Relaxed point defects in LaAsOS2 (P21/c)

Each is one defect in a periodic cell, named by the atoms that it adds and removes. Nearby atoms may have rearranged, and its site needn't be the most stable one. Unless it was free, the lattice is the bulk crystal's, which may come from another functional.

One interstitial La atom (As16La17O16S32, charge +3), loosely relaxed in r2SCAN+rVV10:
81
Lattice="0 11.5189 0 0.2381 5.7595 -11.3434 -13.3565 0 0.1462" pbc="T T T"
O 0.177 12.95 -11.339
O -13.117 7.2 -11.191
O -13.095 15.843 -11.182
S -4.79 8.957 -10.303
S -4.807 14.74 -10.289
As -8.354 14.375 -10.072
S -2.437 5.754 -9.971
La -1.043 8.641 -9.978
S -2.477 11.501 -9.952
La -1.073 14.419 -9.952
As -8.328 8.386 -9.871
As -4.64 11.193 -9.874
As -4.625 5.475 -9.821
La -11.936 11.536 -9.77
La -11.901 5.771 -9.736
S -10.501 8.654 -9.709
S -10.527 14.424 -9.749
S -8 12.15 -9.502
S -8.13 6.116 -9.399
O 0.153 7.202 -8.506
O 0.145 12.971 -8.513
O -13.155 10.076 -8.364
O -13.169 15.836 -8.36
S -4.898 5.33 -7.508
S -4.873 10.949 -7.467
As -8.493 12.208 -7.326
S -2.35 8.625 -7.15
La -1.115 5.728 -7.125
As -8.407 5.873 -7.117
La -1.06 11.523 -7.129
S -2.49 14.372 -7.119
As -4.484 8.675 -7.014
S -10.543 11.583 -6.952
As -4.675 14.616 -6.955
S -10.582 5.75 -6.898
La -11.979 8.613 -6.931
La -11.988 14.41 -6.921
S -8.273 14.351 -6.663
S -8.308 8.149 -6.496
O 0.101 7.192 -5.674
O 0.104 12.957 -5.663
O -13.232 4.326 -5.523
O -13.173 10.093 -5.521
La -6.99 10.41 -5.489
S -4.96 3.22 -4.65
S -4.704 8.847 -4.59
As -8.509 2.868 -4.3
La -1.162 2.913 -4.275
S -2.568 5.745 -4.301
La -1.113 8.634 -4.262
S -2.406 11.51 -4.26
S -10.666 2.954 -4.069
As -4.753 5.452 -4.119
La -12.05 5.764 -4.065
As -8.592 8.189 -4.122
La -12.024 11.558 -4.06
S -10.701 8.614 -4.028
As -4.489 11.152 -3.996
S -8.262 6.037 -3.652
S -8.351 12.121 -3.717
O 0.059 1.45 -2.832
O 0.023 7.196 -2.821
O -13.285 4.317 -2.68
O -13.239 10.075 -2.679
S -5.034 5.287 -1.808
S -5.079 11.02 -1.832
S -2.6 2.844 -1.478
La -1.254 5.739 -1.45
S -2.594 8.643 -1.462
La -1.182 11.51 -1.416
As -4.785 3.051 -1.289
As -8.539 6.026 -1.304
As -8.508 11.825 -1.333
La -12.078 2.882 -1.226
S -10.713 5.76 -1.201
La -12.094 8.613 -1.21
As -4.774 8.766 -1.227
S -10.666 11.53 -1.203
S -8.368 8.308 -1.022
S -8.291 2.524 -0.839
O 0.001 4.323 -0.004

One interstitial La atom (As16La17O16S32, charge +2, atomic moments summing to 0.5 μB), loosely relaxed in r2SCAN+rVV10:
81
Lattice="0 11.5189 0 0.2381 5.7595 -11.3434 -13.3565 0 0.1462" pbc="T T T"
O 0.185 12.944 -11.334
O -13.115 7.198 -11.188
O -13.106 15.839 -11.176
S -4.806 8.967 -10.317
S -4.83 14.762 -10.32
S -2.43 5.751 -9.957
La -1.017 8.637 -9.973
S -2.468 11.492 -9.954
As -8.365 14.345 -10.035
As -8.327 8.346 -9.873
As -4.635 11.201 -9.868
La -1.057 14.416 -9.944
As -4.621 5.487 -9.826
La -11.916 11.531 -9.763
S -10.544 14.415 -9.757
La -11.881 5.77 -9.739
S -8.24 6.051 -9.708
S -10.506 8.667 -9.682
S -8.056 12.121 -9.507
O 0.165 7.203 -8.498
O 0.157 12.97 -8.508
O -13.146 10.071 -8.357
O -13.156 15.831 -8.355
S -4.936 5.328 -7.528
S -4.844 10.961 -7.467
As -8.516 12.228 -7.302
La -1.079 5.726 -7.118
As -8.405 5.941 -7.146
S -2.339 8.618 -7.143
La -1.035 11.521 -7.119
S -2.494 14.388 -7.117
As -4.471 8.691 -6.986
S -10.566 11.554 -6.968
As -4.685 14.614 -6.975
S -10.582 5.74 -6.907
La -11.942 8.607 -6.921
La -11.95 14.409 -6.914
S -8.404 14.379 -6.75
S -8.334 8.107 -6.497
O -13.207 4.327 -5.517
O -13.232 7.192 -5.517
O -13.155 10.091 -5.514
La -7.028 10.341 -5.55
O -13.233 12.957 -5.513
S -4.99 3.238 -4.68
S -4.68 8.88 -4.564
As -8.483 2.75 -4.347
La -1.128 2.91 -4.272
S -2.564 5.735 -4.303
La -1.094 8.64 -4.258
S -2.423 11.525 -4.274
S -10.652 2.952 -4.055
As -4.752 5.461 -4.123
La -12.008 5.764 -4.06
La -11.979 11.561 -4.052
S -10.709 8.636 -3.994
As -4.523 11.196 -4.008
As -8.586 8.258 -3.904
S -8.39 12.058 -3.885
S -8.301 6.075 -3.639
O 0.033 7.191 -2.821
O -13.281 1.449 -2.679
O -13.257 4.316 -2.676
O -13.242 10.082 -2.675
S -5.055 5.29 -1.822
S -5.007 11.085 -1.805
S -2.598 2.856 -1.477
S -2.587 8.63 -1.458
La -1.228 5.733 -1.45
La -1.179 11.512 -1.42
As -4.787 3.06 -1.298
As -8.525 6.03 -1.302
As -4.767 8.82 -1.257
La -12.042 2.868 -1.219
S -10.707 5.76 -1.187
La -12.087 8.618 -1.208
S -10.694 11.497 -1.189
S -8.384 8.321 -1.057
As -8.53 11.81 -1.003
S -8.402 2.551 -0.854
O -13.338 4.317 0.145

One interstitial As atom (As17La16O16S32, charge +5), loosely relaxed in r2SCAN+rVV10:
81
Lattice="0 11.5189 0 0.2381 5.7595 -11.3434 -13.3565 0 0.1462" pbc="T T T"
O 0.124 10.07 -11.258
S -5.003 14.958 -10.472
S -4.869 9.041 -10.318
As -8.565 14.852 -10.256
S -2.492 11.551 -10.052
S -2.527 5.787 -9.984
La -1.22 8.63 -9.953
La -1.212 14.443 -10.009
As -8.371 8.113 -9.879
As -4.692 11.271 -9.882
As -4.732 5.627 -9.803
La -12.081 5.744 -9.804
S -10.521 8.559 -9.761
La -12.08 11.526 -9.745
S -10.599 14.407 -9.725
S -8.156 5.809 -9.285
S -7.383 13.205 -9.205
O 0.042 7.199 -8.528
O 0.029 12.987 -8.537
O 0.047 15.838 -8.529
O 0.142 10.121 -8.25
S -4.825 11.185 -7.561
S -4.97 5.385 -7.483
La -1.405 11.645 -7.264
S -10.129 11.688 -7.175
As -7.903 12.468 -7.171
S -2.581 14.452 -7.186
La -1.264 5.763 -7.148
S -2.483 8.696 -7.099
As -8.543 5.745 -7.003
La -11.99 8.483 -7.027
As -4.693 8.959 -7.009
As -4.787 14.673 -6.965
S -10.748 5.686 -6.945
La -12.147 14.406 -6.921
S -8.207 7.975 -6.418
S -8.203 14.468 -6.265
O -0.02 4.319 -5.67
O 0.042 7.363 -5.652
O 0.015 12.774 -5.714
As -9.295 10.259 -5.571
O -10.816 9.683 -5.027
S -4.992 9.148 -4.713
S -4.935 3.238 -4.624
S -2.549 11.506 -4.403
La -1.35 2.884 -4.281
S -2.671 5.759 -4.304
As -7.629 7.544 -4.182
La -1.467 8.53 -4.208
As -4.768 11.385 -4.243
As -4.873 5.46 -4.131
La -12.197 5.722 -4.063
As -8.537 2.697 -3.973
S -10.755 2.865 -3.98
La -12.09 11.66 -3.973
S -8.841 5.628 -3.897
S -8.299 11.908 -3.734
O -0.022 10.038 -3.095
O -0.119 7.183 -2.854
O -0.099 1.456 -2.829
O -0.081 4.306 -2.829
S -9.135 8.708 -2.784
S -4.98 11.289 -1.934
S -5.147 5.365 -1.843
As -8.689 5.518 -1.556
S -2.712 2.897 -1.473
S -2.705 8.658 -1.486
La -1.427 11.536 -1.491
La -1.39 5.722 -1.439
S -8.033 7.765 -1.36
As -4.895 9.054 -1.398
As -8.591 11.576 -1.394
As -4.914 3.122 -1.296
La -12.294 8.63 -1.295
La -12.245 2.878 -1.206
S -10.836 5.758 -1.195
S -10.794 11.465 -1.195
S -8.216 2.221 -0.778
O -0.142 10.089 -0.105
O -0.189 1.434 -0.009
O -0.115 7.199 -0.016

One interstitial As atom (As17La16O16S32, charge +3), loosely relaxed in r2SCAN+rVV10:
81
Lattice="0 11.5189 0 0.2381 5.7595 -11.3434 -13.3565 0 0.1462" pbc="T T T"
O -13.108 12.953 -11.193
S -4.861 8.992 -10.312
S -4.783 14.698 -10.342
S -2.438 5.737 -10.017
La -1.045 8.638 -9.985
S -2.412 11.488 -10.007
La -1.047 14.4 -9.966
As -4.619 5.429 -9.896
As -8.354 8.484 -9.917
La -11.903 5.769 -9.754
As -4.592 11.249 -9.839
S -10.543 8.669 -9.711
La -11.922 11.523 -9.725
S -10.526 14.406 -9.658
As -8.333 14.365 -9.744
S -8.105 6.228 -9.424
S -7.969 12.06 -9.409
O 0.135 7.19 -8.519
O 0.178 10.073 -8.507
O 0.139 12.951 -8.499
O -13.167 15.825 -8.36
S -4.884 5.254 -7.589
S -4.823 11.092 -7.514
La -1.119 5.72 -7.16
As -8.436 6.082 -7.153
S -2.431 8.609 -7.197
As -4.593 8.846 -7.189
La -1.129 11.497 -7.128
S -2.475 14.361 -7.122
As -8.407 11.825 -7.028
As -4.654 14.556 -7.048
S -10.586 5.802 -6.898
La -12.012 8.621 -6.93
S -10.562 11.513 -6.864
La -11.986 14.373 -6.908
S -8.174 8.388 -6.71
S -8.182 14.038 -6.548
O 0.102 4.316 -5.669
O 0.06 7.17 -5.672
O 0.1 10.079 -5.663
O 0.064 12.936 -5.664
As -6.16 6.862 -5.226
S -4.804 8.771 -4.783
S -5.031 3.178 -4.703
As -8.515 8.83 -4.433
La -1.146 2.869 -4.27
S -2.561 5.712 -4.277
La -1.138 8.638 -4.27
S -2.721 11.428 -4.259
As -8.496 2.765 -4.236
S -10.676 2.927 -4.06
La -12.053 5.75 -4.101
S -10.64 8.607 -4.086
As -4.875 11.187 -4.052
La -12.041 11.53 -4.072
As -4.633 5.227 -3.962
S -7.738 6.761 -3.69
S -8.2 12.083 -3.668
O 0.015 12.949 -2.838
O -13.253 4.309 -2.683
O -13.272 7.194 -2.686
O -13.281 10.062 -2.689
S -5.173 5.194 -1.805
S -5.214 10.962 -1.826
S -2.629 2.863 -1.481
S -2.611 8.611 -1.493
La -1.173 5.742 -1.428
La -1.216 11.492 -1.439
As -8.523 11.882 -1.371
As -4.8 8.735 -1.295
La -12.06 2.843 -1.228
As -4.812 2.945 -1.235
S -10.533 5.791 -1.188
La -12.059 8.644 -1.215
S -10.705 11.526 -1.241
S -8.407 2.596 -0.887
As -8.476 6.159 -0.655
S -8.363 8.415 -0.712
O -0.02 1.427 -0.01
O -13.313 4.319 0.144
O -13.332 10.071 0.146

One interstitial As atom (As17La16O16S32, charge +4, atomic moments summing to 0.5 μB), loosely relaxed in r2SCAN+rVV10:
81
Lattice="0 11.5189 0 0.2381 5.7595 -11.3434 -13.3565 0 0.1462" pbc="T T T"
O 0.126 10.09 -11.277
S -4.935 14.859 -10.414
S -4.829 9.006 -10.31
S -2.477 11.547 -10.051
S -2.525 5.788 -9.979
La -1.195 8.639 -9.958
La -1.187 14.453 -10.007
As -8.42 8.475 -9.942
As -4.673 11.248 -9.876
As -4.731 5.551 -9.823
La -12.031 5.758 -9.804
S -10.623 8.694 -9.739
La -12.051 11.544 -9.742
S -10.617 14.382 -9.731
As -8.445 14.683 -9.71
S -8.212 6.248 -9.496
S -7.717 12.551 -9.323
O 0.061 4.332 -8.53
O 0.049 7.206 -8.53
O 0.027 12.996 -8.528
O 0.128 10.131 -8.251
S -5.02 5.39 -7.511
S -4.797 11.178 -7.545
As -8.492 5.853 -7.255
La -1.399 11.661 -7.264
S -2.594 14.47 -7.177
La -1.237 5.766 -7.147
S -2.462 8.696 -7.09
As -7.912 12.262 -7.135
S -10.698 5.729 -6.988
La -11.982 8.501 -7.033
As -4.669 8.949 -6.995
S -10.197 11.544 -7.025
As -4.808 14.676 -7.004
La -12.102 14.418 -6.946
S -8.191 8.013 -6.451
S -8.296 14.352 -6.462
O 0.013 4.329 -5.686
O 0.041 7.358 -5.658
O 0.021 12.786 -5.714
As -9.349 10.152 -5.435
O -10.893 9.568 -4.908
S -5.02 3.246 -4.68
S -4.946 9.124 -4.693
S -2.544 11.516 -4.388
La -1.302 2.892 -4.294
S -2.676 5.736 -4.306
As -7.665 7.566 -4.162
La -1.439 8.532 -4.194
As -4.758 11.351 -4.188
As -8.53 2.684 -4.122
As -4.88 5.452 -4.13
La -12.167 5.744 -4.077
S -10.75 2.887 -4.04
La -12.067 11.676 -3.975
S -8.851 5.659 -3.92
S -8.332 11.933 -3.685
O -0.015 10.056 -3.081
O -0.091 7.198 -2.858
O -0.074 1.473 -2.834
O -0.05 4.319 -2.842
S -9.105 8.742 -2.709
S -4.971 11.234 -1.877
S -5.183 5.322 -1.85
As -8.674 5.552 -1.58
S -2.707 2.896 -1.496
S -2.676 8.644 -1.471
La -1.385 11.543 -1.484
La -1.362 5.732 -1.445
As -4.872 8.986 -1.363
As -4.912 3.082 -1.291
S -7.981 7.775 -1.338
La -12.247 8.643 -1.282
As -8.612 11.704 -1.326
La -12.204 2.896 -1.207
S -10.823 5.794 -1.207
S -10.817 11.49 -1.213
S -8.418 2.431 -0.892
O -0.114 10.098 -0.094
O -0.169 1.449 -0.013
O -0.104 7.207 -0.021

One interstitial As atom (As17La16O16S32, charge +2, atomic moments summing to 0.5 μB), relaxed in r2SCAN+rVV10:
81
Lattice="0 11.5189 0 0.2381 5.7595 -11.3434 -13.3565 0 0.1462" pbc="T T T"
O -13.065 10.087 -11.194
O -13.104 12.952 -11.193
S -4.812 14.757 -10.353
S -4.855 9.005 -10.298
S -2.436 5.744 -9.99
La -1.039 8.648 -9.964
S -2.431 11.495 -9.983
La -1.045 14.397 -9.966
As -8.361 8.454 -9.925
As -4.619 5.465 -9.838
La -11.911 5.771 -9.756
As -4.618 11.257 -9.807
As -8.357 14.269 -9.768
S -10.552 8.664 -9.73
La -11.888 11.53 -9.724
S -10.552 14.423 -9.677
S -8.154 6.201 -9.437
S -8.117 11.995 -9.38
O 0.135 7.196 -8.512
O 0.146 12.947 -8.507
O 0.177 15.825 -8.511
O -13.161 10.07 -8.359
S -4.869 5.219 -7.516
S -4.871 11.096 -7.493
La -1.12 5.727 -7.155
As -8.468 6.07 -7.149
S -2.49 8.611 -7.135
As -4.668 8.851 -7.075
La -1.111 11.489 -7.124
S -2.461 14.345 -7.137
As -8.368 11.804 -7.043
As -4.637 14.507 -7.006
S -10.627 5.763 -6.902
La -11.985 8.619 -6.921
S -10.556 11.528 -6.864
La -11.979 14.372 -6.912
S -8.318 8.362 -6.704
S -8.162 14.037 -6.545
O 0.095 4.31 -5.672
O 0.051 7.174 -5.672
O 0.088 12.934 -5.666
O -13.23 10.07 -5.518
As -6.095 6.741 -5.209
S -5.049 8.85 -4.73
S -4.934 3.077 -4.632
As -8.523 8.721 -4.405
La -1.147 2.853 -4.273
S -2.552 5.724 -4.287
La -1.151 8.654 -4.271
S -2.583 11.476 -4.294
As -8.467 2.719 -4.242
S -10.657 2.91 -4.07
La -12.066 5.749 -4.099
S -10.66 8.586 -4.056
La -12.021 11.527 -4.073
As -4.603 5.178 -3.962
As -4.76 11.395 -4.046
S -7.848 6.552 -3.743
S -8.199 12.029 -3.671
O 0.056 7.195 -2.832
O 0.037 12.952 -2.832
O -13.265 4.307 -2.68
O -13.272 10.066 -2.686
S -5.119 5.25 -1.803
S -4.979 11.167 -1.78
S -2.615 2.885 -1.459
S -2.621 8.607 -1.488
La -1.179 5.744 -1.42
La -1.226 11.496 -1.447
As -8.5 11.87 -1.37
S -10.53 5.813 -1.283
As -4.805 8.899 -1.322
La -12.059 2.847 -1.233
As -4.802 2.991 -1.222
La -12.065 8.643 -1.222
S -10.69 11.529 -1.237
As -8.411 6.228 -1.073
S -8.394 2.589 -0.896
S -8.365 8.448 -0.754
O -0.031 1.434 -0.007
O -13.344 10.076 0.144

O in place of one La atom (As16La15O17S32, charge +1, atomic moments summing to 1.5 μB), loosely relaxed in r2SCAN+rVV10:
80
Lattice="0 11.5189 0 0.2381 5.7595 -11.3434 -13.3565 0 0.1462" pbc="T T T"
O 0.162 13.04 -11.331
O -13.099 15.928 -10.901
S -4.931 9.055 -10.362
S -4.772 14.745 -10.348
S -2.369 5.686 -9.967
As -8.434 8.298 -10.025
S -2.461 11.425 -9.967
La -1.326 14.177 -9.964
La -0.998 8.628 -9.95
As -8.328 14.094 -9.884
As -4.564 5.454 -9.82
As -4.689 11.256 -9.809
O -12.56 16.511 -9.767
S -10.56 8.569 -9.715
La -11.899 11.564 -9.746
S -10.492 14.344 -9.736
S -7.832 6.292 -9.261
S -8.134 11.847 -9.342
O -13.138 15.916 -8.662
O 0.111 13.061 -8.518
O -0.002 7.339 -8.356
O -13.114 10.147 -8.347
S -4.879 5.326 -7.531
S -4.952 11.099 -7.515
S -2.455 14.399 -7.153
La -1.128 5.882 -7.103
S -2.506 8.678 -7.102
La -1.059 11.497 -7.085
S -10.601 5.757 -6.964
As -8.453 6.017 -6.975
As -8.382 11.758 -7.041
As -4.668 14.627 -6.962
La -11.961 8.598 -6.911
As -4.7 8.878 -6.926
S -10.581 11.501 -6.886
La -11.845 14.347 -6.908
S -8.219 14.003 -6.558
S -8.229 8.259 -6.486
O -13.167 4.319 -5.691
O 0.101 7.191 -5.604
O -13.203 10.086 -5.456
O -13.177 12.959 -5.548
S -4.911 3.306 -4.671
S -4.974 9.073 -4.624
As -8.433 2.599 -4.253
La -1.116 2.906 -4.343
S -2.522 5.779 -4.307
S -2.53 11.533 -4.304
As -4.729 5.55 -4.173
As -8.446 8.41 -4.194
La -1.122 8.664 -4.228
S -10.628 2.875 -4.06
La -11.976 5.763 -4.1
As -4.736 11.295 -4.128
S -10.651 8.629 -4.016
La -11.979 11.521 -4.036
S -8.244 6.164 -3.701
S -8.28 11.885 -3.724
O 0.034 12.964 -2.897
O -13.263 4.316 -2.75
O -13.249 7.201 -2.66
O -13.254 10.072 -2.521
S -5.021 5.411 -1.876
S -4.972 11.13 -1.817
S -2.651 2.922 -1.481
La -1.192 5.73 -1.481
S -2.56 8.662 -1.469
La -1.262 11.642 -1.465
As -8.487 5.996 -1.399
As -8.567 11.678 -1.404
As -4.838 3.184 -1.328
As -4.768 8.892 -1.322
La -12.09 2.836 -1.229
S -10.69 5.75 -1.218
La -11.986 8.587 -1.23
S -10.72 11.501 -1.194
S -8.38 2.45 -0.919
S -8.285 8.212 -0.857
O -0.171 1.567 -0.152
O -13.3 4.39 0.133

O in place of one La atom (As16La15O17S32, charge -1), loosely relaxed in r2SCAN+rVV10:
80
Lattice="0 11.5189 0 0.2381 5.7595 -11.3434 -13.3565 0 0.1462" pbc="T T T"
O 0.174 12.99 -11.338
O 0.211 15.843 -11.116
S -4.899 9.028 -10.386
S -4.765 14.732 -10.35
S -2.429 5.718 -9.971
La -1.011 8.617 -9.96
S -2.442 11.427 -9.976
La -1.239 14.236 -9.963
As -8.395 8.491 -9.908
As -8.337 14.157 -9.873
O -12.708 5.068 -9.769
As -4.613 5.459 -9.829
As -4.654 11.231 -9.813
S -10.567 8.651 -9.707
La -11.881 11.53 -9.745
S -10.504 14.352 -9.733
S -7.966 6.299 -9.32
S -8.047 11.915 -9.336
O 0.179 15.823 -8.74
O 0.121 13.009 -8.511
O -0.044 7.352 -8.343
O -13.124 10.122 -8.349
S -4.897 5.327 -7.523
S -4.919 11.099 -7.515
La -1.1 5.823 -7.145
As -8.429 6.061 -7.074
S -2.523 8.649 -7.096
La -1.045 11.48 -7.099
S -2.467 14.379 -7.141
As -8.363 11.779 -7.046
La -11.859 14.374 -6.956
As -4.674 14.631 -6.984
S -10.597 5.759 -6.949
La -11.943 8.564 -6.95
As -4.706 8.874 -6.939
S -10.564 11.519 -6.893
S -8.203 14.02 -6.555
S -8.239 8.293 -6.472
O -13.166 4.303 -5.657
O 0.109 7.163 -5.609
O -13.177 12.949 -5.557
O -13.19 10.064 -5.478
S -4.939 3.304 -4.693
S -5.001 9.083 -4.638
La -1.087 2.883 -4.333
S -2.517 5.757 -4.319
S -2.52 11.504 -4.299
As -8.428 2.645 -4.238
As -4.717 5.533 -4.175
As -8.46 8.416 -4.176
La -1.095 8.639 -4.24
S -10.631 2.861 -4.071
La -11.967 5.75 -4.097
As -4.721 11.297 -4.114
S -10.66 8.618 -4.011
La -11.975 11.511 -4.047
S -8.229 6.17 -3.678
S -8.214 11.942 -3.706
O 0.052 12.94 -2.897
O -13.242 4.293 -2.733
O -13.249 7.194 -2.655
O -13.248 10.057 -2.552
S -5.028 5.397 -1.877
S -4.972 11.124 -1.805
S -2.66 2.909 -1.509
La -1.17 5.714 -1.475
S -2.578 8.627 -1.476
As -4.848 3.153 -1.357
As -8.485 6.006 -1.374
La -1.235 11.593 -1.436
As -8.568 11.79 -1.364
As -4.779 8.876 -1.323
La -12.058 2.803 -1.185
S -10.686 5.761 -1.219
La -12.003 8.606 -1.182
S -10.721 11.483 -1.18
S -8.416 2.515 -0.893
S -8.273 8.228 -0.841
O -0.203 1.571 -0.168
O -13.306 4.368 0.135

O in place of one La atom (As16La15O17S32, charge -3), loosely relaxed in r2SCAN+rVV10:
80
Lattice="0 11.5189 0 0.2381 5.7595 -11.3434 -13.3565 0 0.1462" pbc="T T T"
O -12.994 10.181 -11.185
O -13.057 12.957 -11.189
S -4.953 14.33 -10.552
S -4.658 8.863 -10.375
S -2.816 5.488 -10.172
La -0.989 8.712 -10.016
S -2.414 11.508 -9.978
As -4.918 16.568 -9.996
As -8.291 8.572 -9.878
As -4.59 11.104 -9.894
As -8.357 14.303 -9.895
La -0.961 14.459 -9.943
S -10.451 8.751 -9.691
La -11.799 11.569 -9.736
S -10.51 14.483 -9.692
S -8.01 12.059 -9.342
S -7.913 6.389 -9.249
O -0.814 6.553 -9.205
O -13.068 7.241 -8.36
O -13.12 12.903 -8.36
O -13.058 10.086 -8.348
O 0.059 15.621 -8.299
S -5.205 4.94 -7.654
S -4.943 10.925 -7.606
La -1.04 5.682 -7.099
S -2.39 8.626 -7.126
La -0.995 11.511 -7.128
As -8.31 11.874 -7.054
S -2.484 14.362 -7.113
As -8.382 6.119 -6.991
As -4.592 8.721 -7.032
S -10.532 5.805 -6.854
La -11.871 8.617 -6.929
S -10.489 11.544 -6.876
La -11.894 14.428 -6.934
As -4.683 14.362 -6.934
S -8.208 8.374 -6.486
S -8.184 14.108 -6.534
O -13.173 7.205 -5.507
O -13.121 10.087 -5.534
O -13.188 12.951 -5.532
O -13.12 4.328 -5.436
S -4.904 8.934 -4.751
S -4.913 3.153 -4.632
La -1.052 2.884 -4.263
S -2.539 5.701 -4.292
La -1.052 8.667 -4.274
S -2.514 11.465 -4.284
As -8.389 2.718 -4.213
As -4.729 5.401 -4.172
As -8.41 8.508 -4.193
As -4.706 11.162 -4.199
La -11.937 5.793 -4.053
La -11.93 11.557 -4.063
S -10.575 2.928 -4.03
S -10.601 8.692 -4.025
S -8.159 6.274 -3.664
S -8.154 12.02 -3.698
O -13.205 4.338 -2.662
O -13.246 7.226 -2.681
O -13.187 10.101 -2.717
O -13.209 12.97 -2.748
S -5.094 5.224 -1.881
S -5.12 10.897 -1.948
S -2.559 2.897 -1.53
As -4.783 8.635 -1.49
S -2.59 8.573 -1.531
La -1.111 5.775 -1.431
As -8.451 6.159 -1.355
La -1.092 11.544 -1.354
As -8.502 11.861 -1.355
As -4.743 3 -1.348
La -11.981 2.865 -1.182
S -10.62 5.8 -1.213
La -12.028 8.708 -1.168
S -10.647 11.581 -1.184
S -8.287 2.587 -0.857
S -8.428 8.401 -0.898
O -0.108 1.694 -0.209
O -0.087 9.975 -0.1

O in place of one La atom (As16La15O17S32, charge -2, atomic moments summing to 0.8 μB), loosely relaxed in r2SCAN+rVV10:
80
Lattice="0 11.5189 0 0.2381 5.7595 -11.3434 -13.3565 0 0.1462" pbc="T T T"
O -13.041 10.166 -11.186
S -4.817 14.468 -10.462
S -4.705 8.91 -10.394
La -1.011 8.726 -10.064
S -2.732 5.632 -10.013
S -2.41 11.503 -9.991
La -0.989 14.434 -9.954
As -4.868 5.178 -9.912
As -8.332 8.543 -9.883
As -4.593 11.134 -9.87
As -8.351 14.267 -9.887
S -10.5 8.72 -9.684
La -11.819 11.557 -9.746
S -10.51 14.443 -9.706
S -7.951 6.362 -9.264
O -0.491 6.45 -9.327
S -8.004 12.03 -9.329
O -13.022 7.191 -8.388
O -13.13 12.882 -8.367
O -13.071 10.031 -8.343
O 0.034 15.599 -8.292
S -5.159 5.018 -7.6
S -4.903 10.927 -7.58
S -2.381 8.574 -7.17
La -1.049 5.614 -7.075
La -1.004 11.494 -7.135
S -2.493 14.342 -7.118
As -8.41 6.105 -7.007
As -4.586 8.714 -7.027
As -8.303 11.863 -7.045
S -10.567 5.818 -6.878
La -11.801 8.68 -6.868
S -10.494 11.547 -6.876
La -11.897 14.406 -6.937
As -4.69 14.395 -6.938
S -8.232 8.362 -6.489
S -8.185 14.097 -6.53
O -13.173 7.211 -5.568
O -13.109 10.087 -5.534
O -13.198 12.948 -5.536
O -13.149 4.334 -5.447
S -4.855 8.925 -4.734
S -4.911 3.162 -4.638
La -1.075 2.873 -4.263
S -2.537 5.706 -4.311
La -1.063 8.661 -4.297
S -2.508 11.47 -4.311
As -8.397 2.709 -4.208
As -4.731 5.409 -4.189
As -8.409 8.486 -4.19
As -4.696 11.165 -4.201
La -11.943 5.795 -4.059
La -11.934 11.564 -4.054
S -10.588 2.936 -4.037
S -10.602 8.694 -3.998
S -8.178 6.251 -3.672
S -8.189 12.006 -3.692
O -13.217 4.337 -2.672
O -13.263 7.222 -2.707
O -13.211 10.099 -2.723
O -13.227 12.971 -2.748
S -5.07 5.274 -1.893
S -5.065 10.952 -1.923
S -2.589 2.893 -1.534
La -1.14 5.778 -1.458
S -2.585 8.587 -1.544
As -4.777 3.044 -1.368
As -8.457 6.114 -1.361
As -4.773 8.705 -1.433
La -1.127 11.526 -1.389
As -8.535 11.841 -1.352
La -11.999 2.866 -1.197
S -10.638 5.808 -1.215
La -12.053 8.712 -1.169
S -10.683 11.573 -1.172
S -8.321 2.567 -0.854
S -8.34 8.349 -0.872
O -0.145 1.69 -0.217
O -0.118 9.985 -0.09
O -13.318 7.19 0.143

O in place of one As atom (As15La16O17S32, charge +1), loosely relaxed in r2SCAN+rVV10:
80
Lattice="0 11.5189 0 0.2381 5.7595 -11.3434 -13.3565 0 0.1462" pbc="T T T"
O 0.211 12.977 -11.329
O -13.094 10.105 -11.192
S -4.8 9.034 -10.314
S -4.804 14.778 -10.317
La -1.064 8.674 -9.969
S -2.439 11.538 -9.964
S -2.458 5.778 -9.946
As -8.315 14.149 -9.889
La -1.055 14.439 -9.943
As -4.662 5.486 -9.801
La -11.921 5.802 -9.789
As -8.362 8.269 -9.774
As -4.638 11.257 -9.778
S -10.522 8.726 -9.692
La -11.902 11.568 -9.736
S -10.514 14.443 -9.687
S -8.634 5.968 -9.354
S -8.192 11.929 -9.35
O 0.171 10.116 -8.513
O 0.144 12.992 -8.495
O -13.16 7.22 -8.365
O -13.088 4.351 -8.345
O -8.519 5.845 -7.676
S -5.038 5.302 -7.52
S -4.886 11.048 -7.475
S -2.406 8.639 -7.159
S -2.489 14.45 -7.155
La -1.079 5.761 -7.129
La -1.142 11.539 -7.119
As -8.382 11.869 -7.015
As -4.7 14.612 -6.953
La -12.008 8.708 -6.939
As -4.601 8.812 -6.93
S -10.576 11.548 -6.861
La -11.958 14.362 -6.897
S -9.923 6.072 -6.728
S -8.289 14.127 -6.535
S -7.777 8.774 -6.381
O 0.084 12.973 -5.669
O -13.187 4.329 -5.529
O -13.196 7.194 -5.537
O -13.217 10.111 -5.52
As -8.881 7.59 -5.109
S -4.885 3.242 -4.644
S -4.675 8.939 -4.595
La -1.198 2.894 -4.288
S -2.498 5.752 -4.317
La -1.163 8.669 -4.286
S -2.522 11.555 -4.303
As -8.443 2.663 -4.211
As -4.697 5.484 -4.173
As -4.712 11.186 -4.159
S -10.552 8.498 -4.123
La -12.023 11.576 -4.075
S -10.639 2.934 -4.027
La -12.107 5.745 -4.02
S -7.935 6.149 -3.698
S -8.283 11.932 -3.718
O 0.031 1.452 -2.838
O 0.041 4.316 -2.816
O 0.027 7.209 -2.82
O -13.226 10.07 -2.696
S -4.967 5.351 -1.857
S -4.983 11.091 -1.848
S -2.6 2.878 -1.461
S -2.585 8.646 -1.455
La -1.241 11.512 -1.463
La -1.261 5.761 -1.421
As -8.509 6.084 -1.401
As -8.48 11.743 -1.417
As -4.797 3.123 -1.28
S -10.678 5.778 -1.255
As -4.79 8.871 -1.281
La -12.087 2.875 -1.233
La -12.088 8.633 -1.206
S -10.685 11.51 -1.232
S -8.366 8.288 -0.878
S -8.29 2.421 -0.74
O -0.04 1.449 -0.008
O -13.348 10.103 0.145
